Relaxed structures from a DFT study of the intrinsic stacking fault on (111) in a random zinc-blende In0.75Ga0.25P alloy

They can include metastable forms and reference structures, such as a clean host or a free molecule. Learned potentials proposed many of the starting structures, and made any amorphous part.

The alloy (18 Ga, 54 In and 72 P atoms), relaxed in r2SCAN:
144
Lattice="12.2838 -7.0921 0 0 14.1841 0 2.0473 1.182 20.0786" pbc="T T T"
Ga 10.236 -5.825 0.413
Ga 8.252 -2.395 0.444
Ga 12.291 -2.359 0.376
In 6.178 1.141 0.444
In 10.282 1.106 0.366
In 1.98 1.235 0.418
In 4.025 4.729 0.399
In 8.229 4.77 0.406
In 12.301 4.766 0.428
In 2.035 8.22 0.397
In 4.08 11.787 0.437
In 6.188 8.318 0.462
P 8.2 -2.357 2.819
P 12.451 -2.3 2.797
P 10.225 8.304 2.779
P 10.29 1.217 2.904
P 3.982 4.762 2.943
P 8.175 4.779 2.936
P 2.048 1.035 2.969
P 6.136 1.179 2.98
P 12.391 4.785 2.98
P 2.155 8.184 2.971
P 6.022 8.345 3.003
P 3.951 11.714 2.996
In 12.286 -4.719 3.713
In 6.09 -1.246 3.747
In 10.308 -1.193 3.687
Ga 2.083 5.91 3.746
Ga 4.047 9.433 3.741
In 4.044 2.37 3.802
In 8.216 2.398 3.802
In 12.379 2.364 3.775
In 6.077 5.924 3.828
In 10.257 5.963 3.786
In 8.188 9.459 3.768
Ga 2.054 12.963 3.773
P 4.128 9.428 6.116
P 10.286 -1.167 6.24
P 2.157 5.817 6.171
P 2.036 13.008 6.169
P 12.122 -4.817 6.272
P 6.16 -1.176 6.295
P 12.324 2.378 6.307
P 4.045 2.48 6.345
P 8.297 9.365 6.337
P 8.215 2.548 6.355
P 6.129 5.784 6.391
P 10.094 5.998 6.351
In 8.245 -2.39 7.12
In 12.328 -2.418 7.111
In 1.979 1.189 7.118
In 10.244 1.216 7.135
In 6.145 1.252 7.105
Ga 4.098 4.727 7.087
In 12.224 4.785 7.117
In 2.114 8.224 7.085
In 6.138 8.239 7.124
In 4.074 11.773 7.1
Ga 8.174 4.8 7.157
Ga 10.223 8.24 7.165
P 4.084 4.736 9.483
P 6.129 1.183 9.639
P 8.267 4.86 9.556
P 10.324 8.221 9.582
P 2.154 8.322 9.645
P 12.324 -2.516 9.667
P 8.236 -2.356 9.659
P 1.924 1.17 9.679
P 10.277 1.185 9.676
P 12.154 4.779 9.671
P 6.02 8.38 9.681
P 4.045 11.662 9.669
Ga 12.262 -4.783 10.428
In 6.109 -1.228 10.449
In 4.035 2.372 10.432
In 8.197 2.443 10.444
In 6.108 5.956 10.434
Ga 10.228 5.956 10.388
In 8.219 9.427 10.45
In 10.318 -1.199 10.524
In 12.342 2.386 10.528
In 2.065 5.915 10.489
Ga 4.06 9.43 10.531
In 2.005 12.941 10.52
P 12.296 -4.745 12.813
P 10.191 5.901 12.772
P 6.158 -1.19 12.976
P 4.051 2.33 12.977
P 8.156 2.433 12.983
P 2.05 6.031 13.043
P 5.959 6.001 12.996
P 3.99 9.369 12.951
P 8.195 9.496 12.987
P 10.431 -1.065 13.065
P 12.421 2.308 13.093
P 2.042 12.774 13.062
In 12.266 7.049 13.713
In 10.296 -3.506 13.799
In 8.237 0.027 13.791
In 10.289 3.547 13.774
In 2.02 3.596 13.8
Ga 4.014 7.121 13.82
In 8.153 7.084 13.759
In 6.065 10.609 13.814
In 4.059 -0.069 13.856
Ga 12.39 0.052 13.86
In 6.06 3.603 13.856
Ga 2.097 10.518 13.865
P 3.987 7.028 16.238
P 10.282 -3.493 16.337
P 8.181 0.043 16.32
P 12.428 0.075 16.251
P 10.233 3.568 16.316
P 8.177 7.113 16.298
P 12.277 7.087 16.254
P 2.187 10.51 16.281
P 4.057 -0.171 16.401
P 2.125 3.593 16.35
P 5.968 3.618 16.402
P 6.036 10.691 16.365
In 10.298 1.168 17.144
In 12.377 4.688 17.097
Ga 4.021 4.784 17.13
Ga 2.104 8.233 17.093
In 6.06 8.259 17.102
Ga 4.064 11.746 17.145
In 8.172 -2.341 17.182
In 12.348 -2.292 17.235
In 2.04 1.184 17.167
In 6.078 1.178 17.178
In 8.136 4.732 17.166
In 10.249 8.3 17.174
P 3.959 4.803 19.542
P 2.072 8.124 19.513
P 4.077 11.787 19.533
P 12.317 4.696 19.639
P 6.193 8.29 19.631
P 14.188 -5.82 19.704
P 8.32 -2.278 19.731
P 10.263 1.02 19.695
P 6.103 1.192 19.707
P 8.189 4.729 19.696
P 10.363 8.38 19.714
P 12.311 -2.329 19.81

The alloy (18 Ga, 54 In and 72 P atoms), relaxed in r2SCAN:
144
Lattice="12.2838 -7.0921 0 0 14.1841 0 -2.0473 1.182 20.0782" pbc="T T T"
Ga 10.236 -5.818 0.438
Ga 8.257 -2.387 0.438
In 6.165 1.137 0.422
In 10.283 1.096 0.358
In 1.977 1.235 0.434
Ga 0.004 4.741 0.362
In 4.011 4.729 0.406
In 8.219 4.77 0.43
In 2.042 8.215 0.415
In 6.172 8.324 0.425
In 0.021 11.854 0.405
In 4.079 11.771 0.464
P 10.23 -5.866 2.812
P 8.211 -2.351 2.813
P 0.165 4.807 2.775
P 10.299 1.187 2.894
P 0.13 11.868 2.949
P 2.053 1.043 2.989
P 6.123 1.175 2.952
P 3.962 4.771 2.952
P 8.162 4.775 2.966
P 2.172 8.177 2.999
P 5.996 8.352 2.955
P 3.96 11.693 3.033
In 6.103 -1.241 3.736
In 10.319 -1.214 3.724
In 0.019 2.414 3.719
In 0.096 9.45 3.738
In 8.14 9.458 3.732
In 4.06 2.384 3.813
In 8.216 2.361 3.76
Ga 2.057 5.904 3.776
In 10.285 5.944 3.75
In 6.05 5.958 3.809
Ga 4.062 9.411 3.818
Ga 2.062 12.961 3.774
P 2.065 -1.156 6.164
P 2.032 5.786 6.219
P 4.187 9.359 6.231
P 10.365 -1.281 6.294
P 6.197 -1.169 6.277
P 8.237 2.376 6.298
P -0.052 2.5 6.282
P 10.235 5.931 6.301
P 0.048 9.439 6.26
P 8.044 9.355 6.286
P 4.116 2.547 6.358
P 5.993 5.981 6.366
In 8.23 -2.436 7.141
In 10.295 1.142 7.136
In 2.034 1.249 7.061
In 6.151 1.224 7.139
Ga 0.048 4.729 7.078
Ga 4.048 4.807 7.118
In 8.121 4.772 7.143
In 2.076 8.202 7.112
Ga 6.112 8.242 7.128
In 0.026 11.807 7.137
In 4.123 11.787 7.062
In 10.191 -5.872 7.157
P 0.022 4.731 9.476
P 4.154 4.864 9.527
P 4.125 -2.365 9.614
P 2.026 1.17 9.602
P 6.221 8.228 9.557
P 8.224 -2.517 9.691
P 6.178 1.189 9.68
P 10.335 1.236 9.683
P 8.051 4.777 9.691
P 10.118 8.281 9.709
P 1.94 8.359 9.673
P -0.034 11.674 9.697
In -0.041 2.375 10.441
In 4.086 2.446 10.417
Ga 6.117 5.962 10.371
In 4.122 9.429 10.442
Ga 8.155 9.401 10.436
In 6.202 -1.203 10.509
In 10.269 -1.187 10.479
In 10.194 5.855 10.519
In 2.024 5.951 10.461
Ga -0.02 9.428 10.525
In 2.029 12.961 10.461
In 8.235 2.387 10.555
P 6.088 5.906 12.759
P 8.193 9.434 12.82
P 2.069 -1.183 12.984
P 10.241 -1.067 13.037
P -0.037 2.331 12.984
P 4.055 2.438 12.962
P 1.868 6 13.015
P -0.099 9.368 12.95
P 4.1 9.503 12.981
P 6.329 -1.066 13.056
P 8.32 2.309 13.111
P 10.228 5.682 13.062
In 8.165 7.043 13.715
In 6.198 -3.503 13.804
In 10.207 -3.501 13.796
In 4.145 0.038 13.791
In 6.183 3.553 13.769
Ga -0.084 7.12 13.82
In 4.061 7.093 13.763
In 1.971 10.612 13.812
Ga 8.294 0.046 13.853
Ga 10.288 3.427 13.864
In 1.97 3.6 13.868
In -0.038 14.113 13.858
P 8.338 0.071 16.246
P -0.107 7.024 16.234
P 6.188 -3.494 16.342
P 10.317 -3.501 16.347
P 4.088 0.051 16.317
P 10.379 3.419 16.282
P 6.135 3.572 16.312
P 4.09 7.118 16.302
P 8.185 7.085 16.258
P 1.879 3.614 16.412
P 1.948 10.692 16.363
P -0.039 14.01 16.405
Ga 10.297 1.142 17.087
In 6.208 1.17 17.134
In 8.28 4.685 17.102
Ga -0.072 4.78 17.13
In 1.963 8.257 17.092
Ga -0.024 11.741 17.146
In 10.23 -5.906 17.172
In 4.08 -2.332 17.178
In 8.256 -2.295 17.234
In 1.979 1.171 17.186
In 4.042 4.739 17.172
In 6.162 8.3 17.187
P 10.267 1.037 19.506
P -0.141 4.799 19.54
P -0.012 11.777 19.535
P 8.211 4.694 19.647
P 2.088 8.282 19.618
P 10.089 -5.815 19.711
P 4.225 -2.267 19.726
P 6.164 1.023 19.683
P 1.995 1.175 19.716
P 4.086 4.734 19.702
P 6.27 8.381 19.73
P 8.216 -2.329 19.808

The alloy (18 Ga, 54 In and 72 P atoms), relaxed in r2SCAN:
144
Lattice="12.2838 -7.0921 0 0 14.1841 0 0 -2.364 20.0797" pbc="T T T"
Ga 10.243 -5.825 0.44
Ga 8.244 -2.382 0.434
Ga 12.28 -2.361 0.363
In 6.173 1.141 0.406
In 10.279 1.109 0.374
In 1.984 1.236 0.398
In 4.025 4.714 0.422
In 8.227 4.76 0.393
In 2.032 8.229 0.389
In 0.026 11.854 0.427
In 4.082 -2.394 0.47
In 6.174 8.315 0.463
P 10.247 -5.875 2.817
P 8.189 -2.325 2.806
P 0.157 4.795 2.773
P 2.065 1.04 2.942
P 6.128 1.19 2.933
P 10.278 1.225 2.916
P 8.172 4.755 2.918
P 3.959 -2.451 3.042
P 3.984 4.744 2.975
P 2.153 8.208 2.96
P 6.004 8.349 3.006
P 0.126 11.87 2.979
In 8.174 -4.698 3.711
In 10.306 -1.189 3.685
In 0.052 2.385 3.727
Ga 2.067 5.929 3.685
Ga 2.048 -1.189 3.788
In 6.099 -1.197 3.776
In 4.056 2.336 3.838
In 8.183 2.381 3.813
In 6.096 5.922 3.818
In 10.257 5.926 3.755
Ga 4.038 9.443 3.78
In 0.087 9.454 3.793
P 2.079 5.883 6.076
P 10.279 -1.181 6.239
P 2.003 -1.058 6.192
P 4.095 9.469 6.169
P 8.242 -4.699 6.257
P 6.165 -1.01 6.334
P 0.119 2.288 6.298
P 12.274 2.367 6.331
P 10.089 5.82 6.306
P 4.089 2.238 6.398
P 8.048 2.434 6.372
P 6.239 5.813 6.375
In 4.074 -2.3 7.044
In 10.269 -5.964 7.142
In 8.203 -2.317 7.132
Ga 2.072 1.158 7.08
In 10.16 1.2 7.14
In 0.068 4.716 7.105
In 4.072 4.691 7.13
In 12.253 4.77 7.134
In 2.064 8.212 7.104
In 6.173 8.268 7.08
Ga 6.125 1.239 7.158
Ga 8.178 4.684 7.176
P 2.049 1.162 9.478
P 4.07 -2.374 9.59
P 6.219 1.304 9.556
P 8.279 4.668 9.592
P 6.177 8.287 9.629
P 10.267 -6.064 9.691
P 8.234 -2.357 9.673
P 10.1 1.217 9.689
P 12.171 4.73 9.692
P 0.108 4.788 9.66
P 3.964 4.824 9.687
P 2.017 8.108 9.672
In 6.137 -1.117 10.426
In 4.061 2.397 10.434
Ga 8.176 2.402 10.396
In 6.166 5.885 10.432
Ga 10.214 5.852 10.442
In 8.254 -4.744 10.518
In 2.003 -1.185 10.453
In 12.248 2.3 10.496
In 0.027 2.362 10.47
Ga 2.018 5.883 10.547
In 4.067 9.415 10.451
In 10.292 -1.166 10.554
P 8.14 2.354 12.777
P 10.248 5.888 12.824
P 2.009 -1.22 12.99
P 6.104 -1.12 12.968
P 12.278 2.132 13.046
P 0.007 2.482 13.031
P 3.913 2.454 12.997
P 1.945 5.823 12.962
P 6.147 5.956 12.974
P 4.112 9.451 12.977
P 8.381 -4.614 13.061
P 10.372 -1.243 13.11
In 10.22 3.496 13.715
In 12.258 -7.042 13.8
In 6.191 -3.52 13.793
In 8.234 -0.002 13.769
In 6.104 3.547 13.757
Ga 1.966 3.572 13.821
In 4.021 7.064 13.816
In 8.246 7.13 13.801
Ga 10.345 -3.503 13.857
In 4.019 0.056 13.858
Ga 0.051 6.975 13.867
In 2.007 10.562 13.855
P 10.384 -3.476 16.248
P 1.94 3.484 16.238
P 6.138 -3.501 16.319
P 8.184 0.028 16.31
P 10.229 3.543 16.257
P 6.134 3.578 16.298
P 0.144 6.969 16.284
P 8.231 7.148 16.341
P 0.079 0.05 16.352
P 3.922 0.072 16.401
P 3.992 7.145 16.368
P 2.006 10.469 16.399
In 8.257 -2.374 17.131
In 10.332 1.142 17.096
Ga 1.976 1.241 17.13
Ga 0.055 4.69 17.092
In 4.012 4.711 17.109
Ga 2.022 8.204 17.146
In 10.298 -5.841 17.239
In 4.03 -2.372 17.169
In 6.086 1.195 17.155
In 12.275 4.732 17.17
In 8.205 4.759 17.189
In 6.123 8.301 17.19
P 1.91 1.26 19.54
P 0.019 4.58 19.513
P 2.04 8.247 19.534
P 10.275 1.148 19.637
P 4.137 4.729 19.64
P 6.265 -5.824 19.739
P 8.219 -2.52 19.68
P 4.052 -2.365 19.696
P 6.137 1.186 19.681
P 8.316 4.836 19.734
P 12.138 4.816 19.708
P 10.254 -5.88 19.814

The alloy (18 Ga, 54 In and 72 P atoms), relaxed in r2SCAN:
144
Lattice="12.2838 -7.0921 0 0 14.1841 0 -2.0473 1.182 20.0805" pbc="T T T"
Ga 10.249 -5.818 0.438
Ga 8.25 -2.401 0.433
In 6.164 1.134 0.431
In 10.272 1.101 0.364
In 1.991 1.236 0.432
Ga 0.004 4.74 0.352
In 4.024 4.725 0.424
In 8.233 4.765 0.397
In 2.034 8.217 0.401
In 4.075 11.771 0.437
In 0.016 11.859 0.424
In 6.176 8.318 0.46
P 10.255 -5.86 2.813
P 8.193 -2.371 2.806
P 0.157 4.81 2.761
P 10.263 1.207 2.904
P 8.18 4.766 2.924
P 2.075 1.045 2.986
P 6.111 1.167 2.963
P 3.98 4.77 2.976
P 2.145 8.186 2.981
P 5.994 8.348 3
P 3.943 11.699 2.999
P 0.106 11.883 2.975
In 6.083 -1.258 3.72
In 10.295 -1.208 3.676
In 0.052 2.416 3.716
Ga 2.054 5.911 3.738
In 8.166 9.441 3.74
In 0.072 9.457 3.736
In 8.177 2.381 3.786
In 6.1 5.933 3.814
In 10.253 5.96 3.773
Ga 4.027 9.432 3.785
Ga 2.059 12.964 3.767
In 4.065 2.382 3.851
P 2.048 -1.174 6.149
P 2.043 5.801 6.148
P 10.22 -1.213 6.224
P 4.069 9.408 6.169
P 6.131 -1.227 6.254
P 0.131 2.469 6.274
P 8.047 2.454 6.331
P 10.125 6.006 6.329
P 8.214 9.292 6.292
P -0.052 9.455 6.251
P 4.125 2.532 6.405
P 6.264 5.856 6.364
In 10.24 -3.586 7.144
In 0.003 0.046 7.06
In 8.172 0.027 7.072
In 4.092 0.05 7.089
Ga 2.079 3.596 7.065
In 10.188 3.579 7.138
In 4.107 7.018 7.072
In 0.014 7.064 7.089
In 2.023 10.627 7.099
In 6.156 10.56 7.106
Ga 6.143 3.617 7.167
Ga 8.166 7.072 7.164
P 1.999 3.596 9.464
P 4.107 -0.014 9.637
P 8.198 0.039 9.606
P 6.199 3.689 9.568
P 4.183 7.016 9.636
P 8.104 7.135 9.589
P -0.003 7.2 9.645
P -0.024 14.167 9.603
P 10.102 -3.593 9.69
P 10.365 3.478 9.678
P 1.949 10.527 9.667
P 6.231 10.567 9.666
In -0.024 2.366 10.434
In 4.092 2.442 10.381
Ga 6.164 5.94 10.376
Ga 8.165 9.406 10.431
In 6.197 -1.198 10.497
In 10.232 -1.156 10.51
In 8.228 2.401 10.517
In 2.034 5.937 10.483
In 10.193 5.881 10.476
Ga -0.011 9.42 10.509
In 4.106 9.416 10.474
In 2.026 12.955 10.46
P 6.125 5.894 12.774
P 8.221 9.434 12.825
P 4.064 2.43 12.94
P -0.102 9.363 12.944
P 6.333 -1.066 13.05
P -0.017 2.325 12.983
P 10.23 5.692 13.032
P 1.879 6.004 13.037
P 4.095 9.501 13.011
P 2.068 12.988 12.989
P 10.236 -1.054 13.065
P 8.312 2.308 13.087
In 8.183 7.049 13.734
In 6.211 -3.507 13.794
In 10.23 -3.497 13.799
In 4.145 0.032 13.784
Ga 10.282 3.433 13.837
In 6.185 3.543 13.776
Ga -0.079 7.124 13.833
In 4.086 7.083 13.767
In 1.961 10.605 13.83
Ga 8.286 0.054 13.861
In 1.988 3.596 13.865
In -0.036 14.11 13.853
P -0.106 7.03 16.247
P 6.192 -3.491 16.334
P 4.088 0.047 16.313
P 8.33 0.078 16.251
P 10.375 3.421 16.26
P 6.133 3.568 16.317
P 4.097 7.117 16.31
P 8.188 7.091 16.272
P 10.324 -3.499 16.351
P 1.882 3.614 16.409
P 1.939 10.689 16.377
P -0.042 14.01 16.399
Ga 10.291 1.149 17.085
In 6.201 1.168 17.145
In 8.284 4.683 17.092
Ga -0.066 4.783 17.135
In 1.97 8.254 17.107
Ga -0.036 11.743 17.144
In 10.237 -5.904 17.179
In 4.08 -2.338 17.174
In 8.258 -2.293 17.23
In 1.981 1.17 17.175
In 4.042 4.737 17.176
In 6.163 8.31 17.195
P 10.257 1.039 19.505
P -0.13 4.801 19.547
P -0.025 11.78 19.532
P 8.224 4.69 19.634
P 2.094 8.279 19.637
P 10.101 -5.815 19.717
P 4.223 -2.282 19.723
P 6.16 1.016 19.693
P 2.002 1.176 19.703
P 4.09 4.728 19.704
P 6.274 8.387 19.739
P 8.217 -2.332 19.804

The alloy (18 Ga, 54 In and 72 P atoms), relaxed in r2SCAN:
144
Lattice="12.2838 -7.0921 0 0 14.1841 0 0 -2.364 20.0792" pbc="T T T"
Ga 10.25 -5.816 0.439
In 4.078 -2.406 0.448
Ga 8.246 -2.4 0.438
Ga 12.282 -2.354 0.351
In 6.164 1.136 0.428
In 10.275 1.107 0.357
In 1.993 1.24 0.418
In 4.028 4.728 0.417
In 8.227 4.767 0.404
In 2.024 8.22 0.41
In 0.022 11.853 0.422
In 6.177 8.312 0.464
P 10.261 -5.86 2.814
P 8.192 -2.375 2.812
P 0.152 4.802 2.759
P 10.271 1.21 2.895
P 8.178 4.765 2.933
P 3.953 -2.484 3.013
P 2.082 1.042 2.968
P 6.112 1.167 2.961
P 3.991 4.769 2.967
P 2.135 8.187 2.989
P 6 8.333 3.005
P 0.119 11.864 2.973
In 8.169 -4.749 3.745
In 6.093 -1.25 3.741
In 10.292 -1.2 3.669
In 0.067 2.406 3.718
Ga 2.058 5.902 3.711
In 10.27 5.951 3.747
Ga 2.059 -1.214 3.758
In 4.063 2.383 3.844
In 8.185 2.373 3.778
In 6.099 5.925 3.848
In 0.063 9.449 3.786
Ga 4.032 9.42 3.775
P 2.037 -1.154 6.135
P 2.049 5.785 6.109
P 10.215 -1.193 6.215
P 4.075 9.39 6.153
P 8.222 -4.895 6.299
P 6.143 -1.207 6.282
P 8.056 2.44 6.319
P 12.215 2.353 6.315
P 0.16 2.457 6.281
P 10.151 5.998 6.294
P 4.118 2.535 6.397
P 6.257 5.846 6.411
In 2.042 10.645 7.046
In 12.279 -7.048 7.103
In 6.149 -3.622 7.085
In 10.268 -3.573 7.087
In 8.187 0.038 7.138
In 4.077 0.059 7.082
Ga 2.089 3.613 7.084
In 0.04 7.017 7.088
In 4.072 7.005 7.086
Ga 8.207 7.051 7.138
Ga 6.149 3.574 7.163
In 10.157 3.601 7.176
P 2.035 3.682 9.502
P 8.288 7.034 9.545
P 6.149 -3.569 9.634
P 10.237 -3.498 9.614
P 4.04 0.025 9.626
P 6.245 3.471 9.557
P 0.132 7.013 9.642
P 2.017 10.63 9.592
P 12.16 -7.13 9.662
P 8.25 0.142 9.694
P 10.148 3.6 9.738
P 3.974 6.978 9.655
In 4.068 2.438 10.431
Ga 8.19 2.407 10.434
In 6.166 5.878 10.402
Ga 10.206 5.902 10.429
In 4.062 9.406 10.449
In 8.239 -4.761 10.477
In 1.989 -1.195 10.488
In 6.15 -1.134 10.452
In 10.297 -1.148 10.546
In 12.259 2.316 10.484
In 0.015 2.405 10.463
Ga 2.027 5.862 10.487
P 8.145 2.357 12.818
P 10.257 5.916 12.822
P 1.943 5.811 12.926
P 8.38 -4.616 13.033
P 2.005 -1.23 13.024
P 6.11 -1.132 12.996
P 12.276 2.135 13.039
P 0.011 2.499 13.031
P 3.916 2.481 12.999
P 6.148 5.963 12.954
P 4.108 9.443 12.981
P 10.366 -1.239 13.107
In 10.228 3.518 13.716
In 12.263 -7.024 13.807
In 6.191 -3.537 13.797
Ga 10.339 -3.501 13.847
In 8.234 -0.004 13.793
In 4.023 0.068 13.845
Ga 1.968 3.582 13.827
In 6.108 3.562 13.772
Ga 0.053 6.972 13.847
In 4.014 7.053 13.801
In 8.244 7.136 13.797
In 2.006 10.55 13.87
P 10.378 -3.476 16.241
P 1.94 3.484 16.24
P 6.138 -3.511 16.323
P 8.185 0.021 16.331
P 10.238 3.549 16.26
P 6.134 3.58 16.312
P 0.144 6.965 16.267
P 8.231 7.145 16.335
P 0.082 0.053 16.357
P 3.926 0.077 16.395
P 3.988 7.139 16.355
P 2.008 10.461 16.411
In 8.252 -2.383 17.145
In 10.336 1.144 17.09
Ga 1.98 1.241 17.133
Ga 0.052 4.69 17.082
In 4.008 4.714 17.112
Ga 2.02 8.193 17.145
In 10.297 -5.84 17.231
In 4.032 -2.369 17.166
In 6.088 1.194 17.167
In 12.282 4.736 17.178
In 8.211 4.76 17.191
In 6.119 8.291 17.185
P 1.916 1.262 19.543
P 0.018 4.584 19.501
P 2.031 8.234 19.533
P 10.27 1.152 19.632
P 4.133 4.741 19.64
P 6.267 -5.832 19.732
P 8.209 -2.53 19.695
P 4.051 -2.367 19.694
P 6.138 1.184 19.696
P 8.323 4.841 19.737
P 12.148 4.822 19.717
P 10.258 -5.877 19.804

The alloy (18 Ga, 54 In and 72 P atoms), relaxed in r2SCAN:
144
Lattice="12.2838 -7.0921 0 0 14.1841 0 2.0473 1.182 20.0799" pbc="T T T"
Ga 10.243 -5.814 0.438
Ga 8.245 -2.403 0.435
Ga 12.285 -2.354 0.354
In 6.164 1.134 0.441
In 10.272 1.104 0.372
In 1.989 1.235 0.419
In 4.025 4.727 0.419
In 8.226 4.762 0.408
In 12.301 4.762 0.414
In 2.023 8.217 0.403
In 4.074 11.78 0.432
In 6.18 8.315 0.455
P 8.189 -2.375 2.809
P 12.442 -2.289 2.764
P 10.248 8.331 2.813
P 10.273 1.208 2.915
P 8.182 4.762 2.938
P 2.076 1.039 2.969
P 6.115 1.165 2.977
P 3.989 4.769 2.969
P 12.398 4.781 2.963
P 2.136 8.18 2.982
P 6.008 8.343 2.994
P 3.944 11.708 2.994
In 12.342 -4.688 3.706
In 6.086 -1.261 3.738
In 10.291 -1.212 3.67
Ga 2.062 5.898 3.737
In 10.27 5.961 3.747
Ga 4.031 9.428 3.736
In 4.056 2.38 3.84
In 8.186 2.375 3.804
In 12.359 2.368 3.77
In 6.1 5.934 3.827
In 8.166 9.446 3.771
Ga 2.051 12.966 3.763
P 2.053 5.778 6.149
P 4.071 9.4 6.1
P 2.025 13.014 6.147
P 10.211 -1.221 6.215
P 12.425 -4.647 6.262
P 6.129 -1.237 6.278
P 12.238 2.378 6.295
P 10.156 6.016 6.293
P 8.211 9.301 6.335
P 8.053 2.445 6.352
P 4.1 2.523 6.39
P 6.253 5.858 6.382
In 12.303 -0.047 7.046
In 10.279 -3.59 7.142
In 4.072 0.043 7.071
In 8.174 0.013 7.108
Ga 2.06 3.574 7.095
Ga 6.115 3.598 7.136
In 4.09 7.048 7.064
Ga 8.2 7.047 7.136
In 12.285 7.142 7.129
In 6.108 10.538 7.118
In 2.075 10.63 7.076
In 10.181 3.618 7.156
P 1.913 3.522 9.514
P 6.099 3.577 9.517
P 8.294 7.012 9.54
P 4.048 -0.025 9.612
P 12.293 0.037 9.584
P 4.069 7.211 9.625
P 2.186 10.574 9.634
P 10.334 -3.605 9.69
P 8.21 -0.015 9.652
P 10.296 3.696 9.705
P 12.21 7.143 9.703
P 6.026 10.507 9.681
Ga 12.291 -4.742 10.416
In 6.115 -1.234 10.443
In 4.029 2.376 10.4
In 8.185 2.426 10.441
In 6.133 5.959 10.436
Ga 10.245 5.963 10.423
In 8.203 9.398 10.447
In 10.301 -1.188 10.512
In 12.353 2.391 10.519
In 2.038 5.916 10.478
Ga 4.067 9.418 10.518
In 2.011 12.951 10.513
P 12.339 -4.725 12.813
P 10.202 5.915 12.811
P 3.988 9.366 12.947
P 6.16 -1.193 12.977
P 4.059 2.332 12.956
P 8.153 2.426 12.985
P 2.048 6.033 13.041
P 5.976 6.018 13.003
P 8.194 9.5 12.99
P 10.43 -1.058 13.059
P 12.417 2.305 13.09
P 2.041 12.774 13.059
In 12.282 7.07 13.725
In 10.311 -3.506 13.78
In 4.06 -0.065 13.846
In 8.235 0.023 13.798
In 10.286 3.548 13.776
In 2.048 3.607 13.817
In 6.064 3.61 13.845
Ga 4.015 7.122 13.817
In 8.162 7.097 13.789
In 6.061 10.606 13.816
Ga 12.389 0.052 13.86
Ga 2.094 10.518 13.858
P 12.428 0.076 16.25
P 3.988 7.03 16.236
P 10.287 -3.494 16.324
P 8.186 0.042 16.323
P 10.232 3.567 16.318
P 8.184 7.12 16.325
P 12.286 7.095 16.266
P 2.188 10.512 16.273
P 4.058 -0.169 16.394
P 2.137 3.597 16.362
P 5.971 3.621 16.393
P 6.037 10.689 16.365
In 10.3 1.168 17.149
In 12.378 4.688 17.094
Ga 4.031 4.788 17.137
Ga 2.103 8.237 17.087
In 6.055 8.259 17.11
Ga 4.065 11.746 17.138
In 8.176 -2.345 17.175
In 12.348 -2.294 17.229
In 2.048 1.188 17.18
In 6.079 1.178 17.168
In 8.136 4.732 17.171
In 10.26 8.308 17.193
P 3.963 4.804 19.546
P 2.062 8.129 19.506
P 4.073 11.78 19.526
P 12.313 4.691 19.636
P 6.181 8.285 19.64
P 14.189 -5.815 19.717
P 8.313 -2.285 19.722
P 10.255 1.016 19.7
P 6.098 1.183 19.695
P 8.182 4.725 19.702
P 10.369 8.381 19.737
P 12.306 -2.331 19.803
